Relaxed structures: I-42d ZnSiAs2(110) on I-42d CuGaSe2(110)

1 cell of ZnSiAs2(110) on 1 of CuGaSe2(110), with [1-11] along [1-11]; the film is strained by +1.3% and +0.1% in the plane and −0.4% along its normal. The learned potential PET-MAD placed the film on the substrate, for up to three pairs of terminations. DFT then relaxed up to 6 Å on each side of the interface, with the rest of the substrate held and the rest of the film rigid, and the same atoms of each slab alone.

The interface (24 As, 12 Cu, 12 Ga, 24 Se, 12 Si and 12 Zn atoms), relaxed in r2SCAN+rVV10:
96
Lattice="6.7912 0 0 -2.1829 6.4309 0 0 0 60.48" pbc="T T F"
Se 3.39 2.473 7.204
Se -1.146 5.7 7.546
Ga 3.076 0.388 8.125
Cu 5.298 3.41 8.15
Cu 2.5 3.028 9.346
Ga 6.724 0.004 9.543
Se 0.098 2.423 9.559
Se 2.306 5.522 9.554
Se 3.437 2.401 11.49
Ga -1.067 3.226 11.514
Se -1.071 5.647 11.534
Cu 1.205 6.423 11.499
Cu 0 0 13.493
Se 0.021 2.399 13.508
Ga 2.304 3.215 13.493
Se 2.343 5.639 13.478
Ga 3.396 0 15.471
Se 3.435 2.424 15.486
Cu -1.091 3.215 15.471
Se -1.07 5.615 15.455
Ga 0 0 17.449
Se 0.039 2.424 17.433
Cu 2.304 3.215 17.449
Se 2.326 5.615 17.464
Cu 3.396 0 19.426
Se 3.417 2.399 19.411
Ga -1.091 3.215 19.426
Se -1.052 5.639 19.442
Cu 0 0 21.404
Se 0.021 2.399 21.42
Ga 2.304 3.215 21.404
Se 2.343 5.639 21.389
Ga 3.396 0 23.382
Se 3.435 2.424 23.398
Cu -1.091 3.215 23.382
Se -1.07 5.615 23.367
Se 0.041 2.417 25.33
Cu 2.296 3.224 25.344
Se 2.315 5.615 25.386
Ga 4.603 6.422 25.359
Se 3.412 2.389 27.286
Ga 5.685 3.211 27.307
Se -1.065 5.629 27.354
Cu 1.209 6.42 27.369
Se 0.063 2.34 29.25
Se 2.335 5.592 29.332
Ga 2.372 3.118 29.355
Cu -2.152 6.359 29.384
As -0.961 5.582 31.248
As 3.527 2.257 31.275
Si 1.282 6.351 31.308
Zn -1.012 3.146 31.356
As 2.489 5.533 33.172
Si -2.055 6.298 33.218
As 0.141 2.239 33.294
Zn 2.428 3.09 33.272
As -0.968 5.459 35.15
Si -0.966 3.09 35.205
Zn 1.334 6.298 35.196
As 3.588 2.317 35.265
As 0.187 2.321 37.12
Si 2.43 3.089 37.172
As 2.433 5.458 37.217
Zn -2.057 6.302 37.167
As 3.527 2.241 39.09
Zn -0.965 3.089 39.137
Si 1.339 6.303 39.14
As -0.907 5.538 39.188
Zn 2.43 3.087 41.106
As 2.491 5.536 41.059
Si -2.057 6.305 41.111
As 0.129 2.242 41.156
As -0.96 5.456 43.028
As 3.58 2.323 43.127
Si -0.966 3.087 43.078
Zn 1.339 6.304 43.076
As 0.187 2.321 44.998
Si 2.43 3.089 45.05
Zn -2.057 6.302 45.045
As 2.433 5.458 45.095
As 3.527 2.241 46.967
Zn -0.965 3.089 47.015
Si 1.339 6.303 47.017
As -0.907 5.538 47.065
As 0.106 2.264 49.026
Zn 2.416 3.075 48.97
As 2.491 5.535 48.956
Si -2.055 6.322 48.972
As -0.935 5.468 50.875
As 3.552 2.278 51.02
Si -1.001 3.095 50.979
Zn 1.396 6.227 51.068
Zn 6.571 0.045 52.49
Si 2.134 3.454 52.458
As 0.067 2.467 52.992
As 2.315 5.535 53.286

The strained slab of I-42d ZnSiAs2(110) alone (24 As, 12 Si and 12 Zn atoms), relaxed in r2SCAN+rVV10:
48
Lattice="6.7912 0 0 -2.1829 6.4309 0 0 0 35.84" pbc="T T F"
As 3.384 2.313 6.71
As -1.027 5.69 7.037
Zn 5.443 3.272 7.523
Si 3.232 0.239 7.572
Zn 2.468 2.994 8.945
As 2.467 5.48 8.988
Si -2.097 6.311 9.041
As 0.132 2.249 9.132
Si -0.97 3.1 11.044
As -0.997 5.469 10.979
Zn 1.306 6.29 11.036
As 3.577 2.323 11.06
As 0.179 2.319 12.946
Si 2.422 3.087 12.998
As 2.425 5.455 13.043
Zn -2.065 6.3 12.993
As 3.519 2.239 14.916
Zn -0.973 3.087 14.964
As -0.914 5.536 15.014
Si 1.331 6.3 14.966
Zn 2.422 3.085 16.932
As 2.483 5.534 16.885
Si -2.065 6.302 16.937
As 0.121 2.24 16.982
Si -0.973 3.085 18.904
As -0.968 5.454 18.854
Zn 1.331 6.302 18.902
As 3.573 2.32 18.953
As 0.179 2.319 20.824
Si 2.422 3.087 20.876
As 2.425 5.455 20.921
Zn -2.065 6.3 20.871
As 3.519 2.239 22.793
Zn -0.973 3.087 22.841
Si 1.331 6.3 22.843
As -0.914 5.536 22.892
Zn 2.408 3.073 24.796
As 2.483 5.533 24.782
Si -2.062 6.319 24.798
As 0.098 2.261 24.852
As -0.942 5.466 26.701
As 3.544 2.276 26.846
Si -1.009 3.093 26.805
Zn 1.388 6.225 26.894
Zn 6.563 0.043 28.316
Si 2.126 3.452 28.284
As 0.059 2.464 28.818
As 2.307 5.533 29.112
